Relaxed structures from a DFT study of As on In's site at the inversion domain boundary of the type IDB* on (10-10) in InN (P63mc)

They can include metastable forms and reference structures, such as a clean host or a free molecule. Learned potentials proposed many of the starting structures, and made any amorphous part.

A guest at one site (AsIn143N144), relaxed in r2SCAN:
288
Lattice="10.6427 0 0 0 11.4441 0 0 0 36.9844" pbc="T T T"
In 0 0 0.983
In 3.548 0 0.983
In 7.095 0.006 0.994
N 7.095 3.548 1.012
N 0 3.553 0.988
N 3.548 3.553 0.988
In -0.001 5.725 0.975
In 3.548 5.725 0.975
In 7.095 5.722 0.98
N 3.55 9.274 0.967
N 7.095 9.279 0.962
N 10.641 9.274 0.967
N 1.774 0.686 2.014
N 5.316 0.694 2.017
N 8.874 0.694 2.017
In 1.774 2.854 2.006
In 5.311 2.862 2.029
In 8.88 2.862 2.029
N 1.774 6.415 1.994
N 5.322 6.408 2.004
N 8.869 6.408 2.004
In 1.774 8.588 1.99
In 5.326 8.583 1.987
In 8.864 8.583 1.987
In 1.774 5.716 4.039
N 1.774 9.275 4.037
N 5.325 9.277 4.025
N 8.865 9.277 4.025
In 1.774 0 4.069
In 5.308 0.001 4.069
In 8.883 0.001 4.069
N 1.774 3.545 4.057
N 5.3 3.546 4.1
N 8.891 3.546 4.1
In 5.324 5.723 4.058
In 8.867 5.723 4.058
In 3.555 8.552 5.036
In 10.636 8.552 5.036
N 0.011 0.708 5.112
N 3.537 0.708 5.112
N 7.095 0.68 5.072
In 7.095 2.84 5.073
In 0.032 2.87 5.115
In 3.516 2.87 5.115
N 0.005 6.381 5.064
N 3.543 6.381 5.064
N 7.095 6.425 5.071
In 7.095 8.6 5.063
N 3.628 9.205 7.05
N 10.563 9.205 7.05
In 7.095 0.022 7.137
N 7.095 3.555 7.118
In 7.095 5.722 7.119
N 7.095 9.301 7.115
In 3.551 11.37 7.139
In 10.639 11.37 7.139
N 0.206 3.635 7.235
N 3.342 3.635 7.236
In 0.058 5.838 7.162
In 3.49 5.837 7.162
As 1.774 2.772 7.951
N 5.3 0.728 8.092
N 8.891 0.728 8.092
In 5.276 2.926 8.106
In 8.915 2.926 8.106
N 5.327 6.36 8.127
N 8.864 6.36 8.127
N 1.774 6.599 8.124
In 5.339 8.578 8.104
In 8.851 8.578 8.104
In 1.774 8.878 8.181
N 1.774 11.153 8.291
N 1.774 2.89 9.903
In 1.774 0.609 10.184
N 5.323 2.89 10.25
N 8.868 2.89 10.25
In 5.321 0.681 10.258
In 8.869 0.681 10.258
In 5.316 6.386 10.284
In 8.875 6.386 10.284
In 1.774 6.453 10.255
N 5.317 8.593 10.271
N 8.874 8.593 10.271
N 1.774 8.602 10.358
In 0.033 3.551 11.157
In 3.515 3.551 11.157
In 7.095 3.564 11.245
N 0.001 0.035 11.266
N 3.547 0.035 11.266
N 0.021 5.7 11.253
N 3.527 5.7 11.253
N 7.095 5.723 11.279
In 3.553 9.302 11.27
In 7.095 9.272 11.25
In 10.638 9.302 11.27
N 7.095 11.443 11.252
N 0.027 2.882 13.229
N 3.521 2.882 13.229
In 0.006 0.712 13.309
In 3.542 0.712 13.309
In 7.095 0.699 13.306
N 7.095 2.867 13.292
In 0.005 6.425 13.299
In 3.543 6.425 13.299
In 7.095 6.432 13.323
N 3.557 8.593 13.322
N 7.095 8.599 13.314
N 10.634 8.593 13.322
N 1.774 0.009 14.329
N 5.319 0.016 14.325
N 8.872 0.016 14.325
In 1.774 3.57 14.303
In 5.306 3.559 14.287
In 8.885 3.559 14.287
N 1.774 5.737 14.328
N 5.315 5.728 14.322
N 8.876 5.728 14.322
In 1.774 9.278 14.328
In 5.323 9.285 14.337
In 8.868 9.285 14.337
N 5.313 2.875 16.345
N 8.877 2.875 16.345
In 1.774 0.699 16.376
In 5.321 0.703 16.374
In 8.87 0.703 16.374
N 1.774 2.872 16.353
In 1.774 6.425 16.377
In 5.319 6.42 16.373
In 8.872 6.42 16.373
N 1.774 8.595 16.381
N 5.323 8.591 16.385
N 8.867 8.591 16.385
N -0.001 0.011 17.401
N 3.549 0.011 17.401
N 7.095 0.012 17.398
In 0.002 3.56 17.388
In 3.546 3.56 17.388
In 7.095 3.559 17.373
N 0.001 5.731 17.401
N 3.546 5.731 17.401
N 7.095 5.729 17.394
In 0 9.282 17.404
In 3.548 9.282 17.404
In 7.095 9.282 17.406
In 7.095 0.699 19.448
N 0 2.87 19.439
N 3.547 2.87 19.439
N 7.095 2.872 19.429
In 0 6.419 19.45
In 3.548 6.419 19.45
In 7.095 6.417 19.445
In 0 0.698 19.45
In 3.548 0.698 19.45
N 0 8.591 19.453
N 3.548 8.591 19.453
N 7.095 8.589 19.454
N 1.774 0.008 20.476
N 5.322 0.009 20.475
N 8.868 0.009 20.475
In 1.774 3.559 20.468
In 5.323 3.558 20.464
In 8.867 3.558 20.464
N 1.774 5.729 20.475
N 5.322 5.729 20.474
N 8.868 5.729 20.474
In 1.774 9.281 20.476
In 5.322 9.281 20.476
In 8.869 9.281 20.476
In 1.774 0.695 22.527
In 5.322 0.695 22.526
In 8.869 0.695 22.526
N 1.774 2.867 22.519
N 5.322 2.868 22.516
N 8.868 2.867 22.516
In 1.774 6.416 22.527
In 5.322 6.416 22.525
In 8.868 6.416 22.525
N 1.774 8.588 22.526
N 5.321 8.588 22.526
N 8.869 8.588 22.526
In -0.001 3.56 23.539
In 3.548 3.56 23.539
In 7.095 3.56 23.539
In 0 9.282 23.544
In 3.548 9.282 23.544
In 7.095 9.282 23.544
N 0 0.007 23.551
N 3.548 0.007 23.551
N 7.095 0.007 23.551
N -0.001 5.728 23.55
N 3.548 5.728 23.55
N 7.095 5.728 23.55
In 0 0.691 25.609
In 3.548 0.691 25.609
In 7.095 0.691 25.609
N 0 2.857 25.591
N 3.548 2.857 25.591
N 7.095 2.857 25.591
In 0 6.412 25.609
In 3.548 6.412 25.609
In 7.095 6.412 25.609
N 0 8.578 25.594
N 3.547 8.578 25.594
N 7.095 8.579 25.594
N 1.774 0.017 26.604
N 5.321 0.017 26.604
N 8.869 0.017 26.604
In 1.774 3.53 26.596
In 5.321 3.53 26.596
In 8.869 3.53 26.596
N 1.774 5.738 26.603
N 5.321 5.738 26.603
N 8.869 5.738 26.603
In 1.774 9.254 26.597
In 5.321 9.253 26.596
In 8.869 9.253 26.596
In 1.774 0.033 28.767
In 5.321 0.033 28.766
In 8.869 0.033 28.766
N 1.774 3.546 28.76
N 5.321 3.547 28.76
N 8.869 3.547 28.76
In 1.774 5.754 28.765
In 5.321 5.754 28.765
In 8.869 5.754 28.765
N 1.774 9.27 28.758
N 5.321 9.27 28.758
N 8.869 9.27 28.758
N 0 0.707 29.771
N 3.548 0.707 29.771
N 7.095 0.707 29.77
In -0.001 2.873 29.755
In 3.548 2.873 29.755
In 7.095 2.873 29.755
N 0 6.428 29.768
N 3.547 6.428 29.768
N 7.095 6.428 29.768
In 0 8.595 29.751
In 3.547 8.595 29.751
In 7.095 8.595 29.751
In -0.001 0.004 31.822
In 3.548 0.004 31.822
In 7.095 0.003 31.821
N 3.549 3.556 31.816
N 7.095 3.556 31.815
N 10.641 3.556 31.816
In 0 5.724 31.819
In 3.548 5.724 31.819
In 7.095 5.724 31.818
N 0 9.279 31.809
N 3.547 9.279 31.809
N 7.095 9.279 31.809
N 1.774 0.697 32.841
N 5.322 0.697 32.843
N 8.868 0.697 32.843
In 1.774 2.868 32.839
In 5.323 2.868 32.842
In 8.867 2.868 32.842
N 1.774 6.418 32.837
N 5.322 6.418 32.838
N 8.868 6.418 32.838
In 1.774 8.59 32.831
In 5.321 8.591 32.831
In 8.869 8.591 32.831
In 1.774 0.005 34.891
In 5.323 0.005 34.894
In 8.867 0.005 34.894
N 1.774 3.554 34.894
N 5.325 3.553 34.897
N 8.865 3.553 34.897
In 1.774 5.725 34.887
In 5.322 5.725 34.888
In 8.868 5.725 34.888
N 1.774 9.278 34.881
N 5.321 9.278 34.881
N 8.869 9.278 34.881
N 0 0.694 35.918
N 3.547 0.694 35.918
N 7.095 0.695 35.926
In 3.549 2.864 35.92
In 7.095 2.865 35.934
In 10.642 2.864 35.92
N -0.001 6.415 35.91
N 3.548 6.415 35.91
N 7.095 6.413 35.915
In 0 8.587 35.904
In 3.548 8.587 35.904
In 7.095 8.587 35.903

A guest at one site (AsIn143N144), relaxed in r2SCAN:
288
Lattice="10.6427 0 0 0 11.4441 0 0 0 36.9844" pbc="T T T"
In 3.548 0.003 0.962
In 7.094 0.005 0.969
In 10.639 0.003 0.962
N 3.549 3.555 0.98
N 7.094 3.554 1.006
N 10.638 3.555 0.98
In 3.547 5.726 0.971
In 7.094 5.727 0.984
In 10.64 5.726 0.971
N 3.547 9.277 0.971
N 7.094 9.277 0.98
N 10.64 9.277 0.971
N 1.772 0.691 1.991
N 5.318 0.697 1.996
N 8.869 0.697 1.996
In 1.772 2.86 1.983
In 5.312 2.865 2.016
In 8.875 2.865 2.016
N 1.772 6.414 2.001
N 5.315 6.41 2.013
N 8.872 6.41 2.013
In 1.772 8.583 1.984
In 5.317 8.581 1.993
In 8.87 8.581 1.994
N 1.772 3.565 4.045
In 1.772 5.736 4.043
N 1.772 9.254 4.049
In 1.772 11.421 4.021
In 5.323 11.437 4.031
In 8.864 11.437 4.031
N 5.295 3.551 4.101
N 8.892 3.551 4.101
In 5.316 5.728 4.06
In 8.871 5.728 4.06
N 5.31 9.267 4.053
N 8.877 9.267 4.053
N 0.005 0.695 5.048
N 3.539 0.695 5.048
N 7.093 0.68 5.063
In 0.037 2.843 5.059
In 3.507 2.843 5.059
In 7.093 2.843 5.066
N 0.005 6.384 5.112
N 3.539 6.384 5.112
N 7.093 6.415 5.072
In 0.001 8.568 5.071
In 3.543 8.568 5.071
In 7.093 8.581 5.055
In 3.575 0.033 7.082
In 10.612 0.033 7.082
N 7.093 3.569 7.116
In 7.093 5.74 7.12
N 0.011 9.33 7.119
N 3.533 9.33 7.119
N 7.093 9.273 7.116
In 7.093 11.438 7.112
In 0.043 5.715 7.163
In 3.501 5.715 7.163
N 0.256 3.454 7.269
N 3.288 3.454 7.269
N 1.772 0.943 8.031
N 5.318 0.703 8.099
N 8.868 0.703 8.099
As 1.772 2.8 8.11
In 5.311 2.891 8.119
In 8.876 2.892 8.119
N 1.772 6.444 8.14
N 5.296 6.372 8.112
N 8.89 6.372 8.112
In 1.772 8.629 8.114
In 5.309 8.606 8.103
In 8.877 8.606 8.103
N 1.772 2.948 9.963
In 1.772 0.677 10.248
In 5.332 0.665 10.266
In 8.855 0.665 10.266
N 5.323 2.875 10.258
N 8.864 2.875 10.258
In 1.772 6.437 10.296
In 5.321 6.398 10.28
In 8.866 6.398 10.28
N 1.772 8.639 10.269
N 5.316 8.6 10.26
N 8.871 8.6 10.26
N 0.013 0.023 11.232
N 3.53 0.023 11.232
In 3.556 3.58 11.2
In 10.63 3.58 11.2
In 7.093 3.562 11.259
N 0.007 5.723 11.266
N 3.537 5.723 11.266
N 7.093 5.721 11.272
In 3.551 9.288 11.26
In 7.093 9.266 11.257
In 10.636 9.288 11.26
N 7.093 11.433 11.264
N 0.025 2.874 13.238
N 3.52 2.874 13.238
In 0.005 0.704 13.308
In 3.54 0.704 13.308
In 7.094 0.7 13.319
N 7.094 2.866 13.3
In -0.001 6.429 13.326
In 3.546 6.429 13.326
In 7.094 6.424 13.329
N 3.546 8.597 13.306
N 7.094 8.59 13.311
N 10.641 8.597 13.306
N 1.772 0.008 14.322
N 5.312 0.01 14.318
N 8.876 0.01 14.318
In 1.772 3.566 14.317
In 5.307 3.554 14.306
In 8.881 3.554 14.306
N 1.772 5.733 14.333
N 5.316 5.723 14.329
N 8.872 5.723 14.329
In 1.772 9.28 14.336
In 5.32 9.28 14.336
In 8.867 9.28 14.336
In 1.773 0.696 16.38
In 5.317 0.695 16.377
In 8.871 0.695 16.377
N 1.773 2.867 16.359
N 5.312 2.866 16.354
N 8.876 2.866 16.354
In 1.773 6.42 16.389
In 5.319 6.415 16.384
In 8.869 6.415 16.384
N 1.773 8.59 16.38
N 5.32 8.587 16.38
N 8.869 8.587 16.38
N 0 0.005 17.4
N 3.546 0.005 17.4
N 7.094 0.006 17.394
In 0.001 3.555 17.398
In 3.545 3.555 17.398
In 7.094 3.552 17.383
N -0.001 5.725 17.405
N 3.546 5.725 17.405
N 7.094 5.723 17.4
In 3.547 9.277 17.408
In 7.094 9.277 17.405
In 10.641 9.277 17.408
In 7.094 0.693 19.448
N 0 2.864 19.444
N 3.546 2.864 19.444
N 7.094 2.865 19.435
In -0.001 0.693 19.453
In 3.547 0.693 19.453
In -0.001 6.415 19.457
In 3.547 6.415 19.457
In 7.094 6.413 19.452
N -0.001 8.586 19.454
N 3.547 8.586 19.454
N 7.094 8.585 19.452
N 1.773 0.003 20.476
N 5.322 0.004 20.474
N 8.867 0.004 20.474
In 1.773 3.554 20.474
In 5.322 3.554 20.469
In 8.867 3.554 20.469
N 1.773 5.725 20.479
N 5.322 5.724 20.477
N 8.867 5.724 20.477
In 1.773 9.276 20.479
In 5.321 9.276 20.478
In 8.868 9.276 20.478
In 1.773 0.691 22.528
In 5.321 0.691 22.527
In 8.868 0.691 22.527
N 1.773 2.863 22.523
N 5.321 2.863 22.52
N 8.868 2.863 22.52
In 1.773 6.413 22.53
In 5.321 6.413 22.529
In 8.868 6.413 22.529
N 1.773 8.585 22.527
N 5.321 8.585 22.526
N 8.868 8.585 22.526
N 3.548 0.004 23.55
N 7.095 0.004 23.55
N 10.642 0.004 23.55
In 3.548 3.557 23.542
In 7.095 3.557 23.541
In 10.641 3.557 23.541
In -0.001 9.28 23.545
In 3.547 9.28 23.545
In 7.095 9.28 23.545
N -0.001 5.725 23.552
N 3.548 5.725 23.552
N 7.095 5.725 23.552
In -0.001 0.69 25.608
In 3.547 0.689 25.608
In 7.095 0.689 25.608
N -0.001 2.855 25.592
N 3.547 2.855 25.592
N 7.095 2.855 25.592
In -0.001 6.411 25.61
In 3.547 6.411 25.61
In 7.095 6.411 25.61
N 0 8.576 25.594
N 3.547 8.576 25.594
N 7.095 8.576 25.594
N 1.773 0.015 26.601
N 5.321 0.015 26.601
N 8.868 0.015 26.601
In 1.773 3.529 26.596
In 5.321 3.529 26.596
In 8.868 3.529 26.596
N 1.773 5.737 26.603
N 5.321 5.737 26.602
N 8.868 5.737 26.602
In 1.773 9.252 26.596
In 5.321 9.251 26.596
In 8.868 9.252 26.596
In 1.773 0.034 28.763
In 5.321 0.034 28.762
In 8.868 0.034 28.763
N 1.773 3.547 28.759
N 5.321 3.548 28.758
N 8.868 3.548 28.758
In 1.773 5.755 28.765
In 5.321 5.755 28.764
In 8.868 5.755 28.764
N 1.773 9.27 28.758
N 5.321 9.27 28.757
N 8.868 9.27 28.757
In 7.095 8.595 29.75
N -0.001 0.708 29.765
N 3.547 0.708 29.765
N 7.095 0.708 29.764
In -0.001 2.874 29.753
In 3.547 2.874 29.753
In 7.095 2.874 29.752
N -0.001 6.43 29.767
N 3.547 6.43 29.767
N 7.095 6.43 29.766
In -0.001 8.595 29.75
In 3.547 8.595 29.75
In 3.547 0.005 31.815
In 7.094 0.005 31.814
In 10.641 0.005 31.815
N 3.548 3.559 31.812
N 7.094 3.559 31.81
N 10.64 3.559 31.812
In 3.548 5.727 31.817
In 7.094 5.727 31.817
In 10.641 5.727 31.817
N 3.548 9.281 31.808
N 7.094 9.281 31.808
N 10.641 9.281 31.808
N 1.773 0.7 32.832
N 5.321 0.7 32.833
N 8.867 0.7 32.833
In 1.773 2.871 32.833
In 5.323 2.871 32.836
In 8.866 2.871 32.836
N 1.773 6.421 32.835
N 5.321 6.421 32.837
N 8.867 6.421 32.838
In 1.773 8.593 32.829
In 5.321 8.593 32.831
In 8.867 8.593 32.831
In 1.773 0.007 34.879
In 5.322 0.007 34.881
In 8.866 0.007 34.881
N 1.773 3.558 34.888
N 5.325 3.558 34.891
N 8.863 3.558 34.891
In 1.773 5.729 34.883
In 5.322 5.729 34.886
In 8.866 5.729 34.886
N 1.773 9.28 34.881
N 5.322 9.28 34.883
N 8.866 9.28 34.883
N 3.547 0.697 35.904
N 7.094 0.699 35.91
N 10.641 0.697 35.904
In 3.549 2.868 35.907
In 7.094 2.87 35.924
In 10.639 2.868 35.907
N 3.547 6.418 35.911
N 7.094 6.417 35.92
N 10.641 6.418 35.911
In 3.547 8.589 35.902
In 7.094 8.589 35.909
In 10.641 8.589 35.902

A guest at one site (AsIn143N144), relaxed in r2SCAN:
288
Lattice="10.6427 0 0 0 11.4441 0 0 0 36.9844" pbc="T T T"
In 0 0.001 0.984
In 3.539 0.012 1.001
In 7.104 0.012 1.001
N 0 3.566 0.968
N 3.545 3.556 0.968
N 7.098 3.556 0.968
In 0 5.74 0.97
In 3.553 5.73 0.954
In 7.09 5.73 0.954
N 0 9.279 0.973
N 3.55 9.288 0.976
N 7.093 9.288 0.976
N 1.753 0.692 2.046
N 5.321 0.701 2.012
N 8.89 0.692 2.046
In 1.769 2.864 1.989
In 5.321 2.873 1.99
In 8.874 2.864 1.989
N 1.788 6.429 1.967
N 5.321 6.422 1.984
N 8.855 6.429 1.967
In 1.777 8.598 1.999
In 5.321 8.592 2
In 8.866 8.598 1.999
N 1.784 3.534 4.034
N 8.858 3.534 4.034
N 5.321 3.572 4.033
In 1.795 5.706 4.007
In 5.321 5.747 4.038
In 8.848 5.706 4.007
N 1.765 9.311 4.047
N 8.878 9.311 4.047
In 1.747 0.03 4.107
In 8.895 0.03 4.107
N 5.321 9.274 4.058
In 5.321 11.442 4.057
N 0 6.347 4.927
In 3.557 2.862 5.049
In 7.086 2.862 5.049
In 0 8.52 5.01
N 3.548 0.697 5.071
N 7.095 0.697 5.071
In 0 2.975 5.109
N 3.544 6.429 5.061
N 7.099 6.429 5.061
In 3.533 8.596 5.071
In 7.11 8.596 5.071
N 0 0.767 5.305
As 0 0.042 7.112
In 3.484 0.044 7.12
In 7.159 0.044 7.12
N 3.566 3.541 7.094
N 7.076 3.541 7.094
N 0 3.78 7.088
In 3.584 5.711 7.113
In 7.059 5.711 7.113
In 0 6.007 7.103
N 0 8.382 7.099
N 3.524 9.328 7.124
N 7.119 9.328 7.124
N 1.553 0.809 7.958
N 9.09 0.809 7.958
N 5.321 0.656 8.094
In 5.321 2.869 8.104
In 1.727 3.073 8.089
In 8.916 3.073 8.089
N 5.321 6.455 8.103
In 1.809 8.512 8.124
In 8.834 8.512 8.124
In 5.321 8.66 8.107
N 1.866 6.272 8.191
N 8.777 6.272 8.191
In 1.734 0.699 10.192
In 8.909 0.699 10.192
N 1.777 2.883 10.238
N 8.866 2.883 10.238
In 5.321 0.65 10.26
N 5.321 2.854 10.261
In 1.788 6.354 10.312
In 5.321 6.407 10.263
In 8.855 6.354 10.311
N 1.775 8.572 10.281
N 5.321 8.618 10.268
N 8.868 8.572 10.281
N 3.506 0.002 11.206
N 7.137 0.002 11.205
In 3.555 3.547 11.249
In 7.088 3.547 11.249
In 0 9.262 11.244
N 0 11.437 11.23
In 0 3.545 11.259
N 0 5.701 11.303
N 3.575 5.706 11.299
N 7.068 5.706 11.299
In 3.537 9.273 11.252
In 7.106 9.273 11.252
In 0 0.686 13.295
In 3.535 0.693 13.281
In 7.108 0.693 13.281
N 0 2.852 13.308
N 3.545 2.857 13.303
N 7.098 2.857 13.303
In 0 6.422 13.337
In 3.556 6.419 13.334
In 7.087 6.419 13.334
N 0 8.59 13.309
N 3.549 8.589 13.311
N 7.094 8.59 13.311
N 5.321 0.006 14.292
In 5.321 3.546 14.326
In 1.774 3.55 14.329
In 8.869 3.55 14.329
N 1.777 5.722 14.344
N 8.866 5.722 14.344
In 1.774 9.271 14.332
In 5.321 9.276 14.33
In 8.869 9.271 14.332
N 1.773 11.442 14.317
N 8.87 11.442 14.317
N 5.321 5.717 14.356
In 1.774 0.691 16.37
In 5.321 0.689 16.357
In 8.869 0.691 16.37
N 1.774 2.861 16.378
N 5.321 2.858 16.376
N 8.869 2.861 16.378
In 1.775 6.412 16.392
In 5.321 6.414 16.396
In 8.868 6.412 16.392
N 1.774 8.583 16.383
N 5.321 8.587 16.381
N 8.869 8.583 16.383
N 0 0.001 17.397
N 3.55 0.002 17.392
N 7.093 0.002 17.392
In 0 3.55 17.404
In 3.549 3.549 17.402
In 7.094 3.549 17.402
N 0 5.721 17.412
N 3.547 5.72 17.415
N 7.095 5.72 17.415
In 0 9.274 17.406
In 3.548 9.274 17.405
In 7.095 9.274 17.405
In 0 0.69 19.449
In 3.549 0.69 19.445
In 7.094 0.69 19.445
N 0 2.86 19.453
N 3.548 2.86 19.452
N 7.095 2.86 19.452
In 0 6.412 19.459
In 3.547 6.412 19.461
In 7.096 6.412 19.461
N 0 8.584 19.455
N 3.548 8.584 19.454
N 7.095 8.584 19.454
N 1.775 0.001 20.473
N 5.321 0.001 20.474
N 8.868 0.001 20.473
In 1.774 3.551 20.476
In 5.321 3.551 20.477
In 8.869 3.551 20.476
N 1.773 5.722 20.483
N 5.321 5.722 20.483
N 8.869 5.722 20.483
In 1.774 9.275 20.478
In 5.321 9.274 20.478
In 8.869 9.275 20.478
In 1.774 0.689 22.526
In 5.321 0.689 22.527
In 8.869 0.689 22.526
N 1.774 2.86 22.526
N 5.321 2.861 22.526
N 8.869 2.86 22.526
In 1.774 6.411 22.533
In 5.321 6.411 22.533
In 8.869 6.411 22.533
N 1.774 8.583 22.528
N 5.321 8.583 22.528
N 8.869 8.583 22.528
In 0 3.555 23.544
In 3.548 3.555 23.545
In 7.095 3.555 23.545
In 0 9.278 23.546
In 3.548 9.278 23.546
In 7.095 9.278 23.546
N 0 0.002 23.551
N 3.548 0.002 23.551
N 7.095 0.002 23.551
N 0 5.723 23.554
N 3.547 5.723 23.554
N 7.095 5.723 23.554
In 0 0.687 25.61
In 3.548 0.687 25.61
In 7.095 0.687 25.61
N 0 2.853 25.595
N 3.548 2.853 25.595
N 7.095 2.853 25.595
In 0 6.41 25.611
In 3.548 6.41 25.611
In 7.095 6.41 25.611
N 0 8.576 25.596
N 3.548 8.576 25.597
N 7.095 8.576 25.597
N 1.774 0.014 26.604
N 5.321 0.014 26.604
N 8.869 0.014 26.604
In 1.774 3.528 26.596
In 5.321 3.528 26.597
In 8.869 3.527 26.596
N 1.774 5.735 26.602
N 5.321 5.735 26.602
N 8.869 5.735 26.602
In 1.774 9.251 26.599
In 5.321 9.251 26.599
In 8.869 9.251 26.599
In 1.774 0.032 28.767
In 5.321 0.032 28.767
In 8.869 0.032 28.767
N 1.774 3.546 28.758
N 5.321 3.546 28.758
N 8.869 3.546 28.758
In 1.774 5.754 28.763
In 5.321 5.754 28.763
In 8.869 5.754 28.763
N 1.774 9.27 28.76
N 5.321 9.269 28.76
N 8.869 9.27 28.76
N 0 0.706 29.77
N 3.548 0.706 29.772
N 7.095 0.706 29.772
In 0 2.872 29.751
In 3.548 2.872 29.751
In 7.095 2.872 29.751
N 0 6.43 29.764
N 3.547 6.43 29.763
N 7.096 6.43 29.763
In 0 8.595 29.753
In 3.548 8.595 29.753
In 7.095 8.595 29.753
In 0 0.004 31.821
In 3.549 0.005 31.824
In 7.094 0.005 31.824
N 0 3.558 31.808
N 3.548 3.558 31.808
N 7.095 3.558 31.808
In 0 5.727 31.814
In 3.547 5.727 31.813
In 7.096 5.727 31.813
N 0 9.281 31.811
N 3.548 9.281 31.811
N 7.095 9.281 31.811
N 1.774 0.699 32.842
N 5.321 0.698 32.849
N 8.869 0.699 32.842
In 1.774 2.871 32.83
In 5.321 2.87 32.831
In 8.869 2.871 32.83
N 1.774 6.422 32.83
N 5.321 6.423 32.825
N 8.869 6.422 32.83
In 1.774 8.594 32.834
In 5.321 8.595 32.835
In 8.869 8.594 32.834
In 1.773 0.008 34.893
In 5.321 0.01 34.903
In 8.87 0.008 34.893
N 1.774 3.56 34.88
N 5.321 3.558 34.881
N 8.869 3.56 34.88
In 1.774 5.731 34.879
In 5.321 5.73 34.872
In 8.869 5.731 34.879
N 1.774 9.283 34.885
N 5.321 9.285 34.886
N 8.869 9.283 34.885
N 0 0.701 35.922
N 3.542 0.697 35.93
N 7.101 0.697 35.93
In 0 2.873 35.906
In 3.547 2.868 35.904
In 7.096 2.868 35.904
N 0 6.42 35.9
N 3.551 6.424 35.893
N 7.092 6.424 35.893
In 0 8.59 35.908
In 3.548 8.595 35.911
In 7.095 8.595 35.911
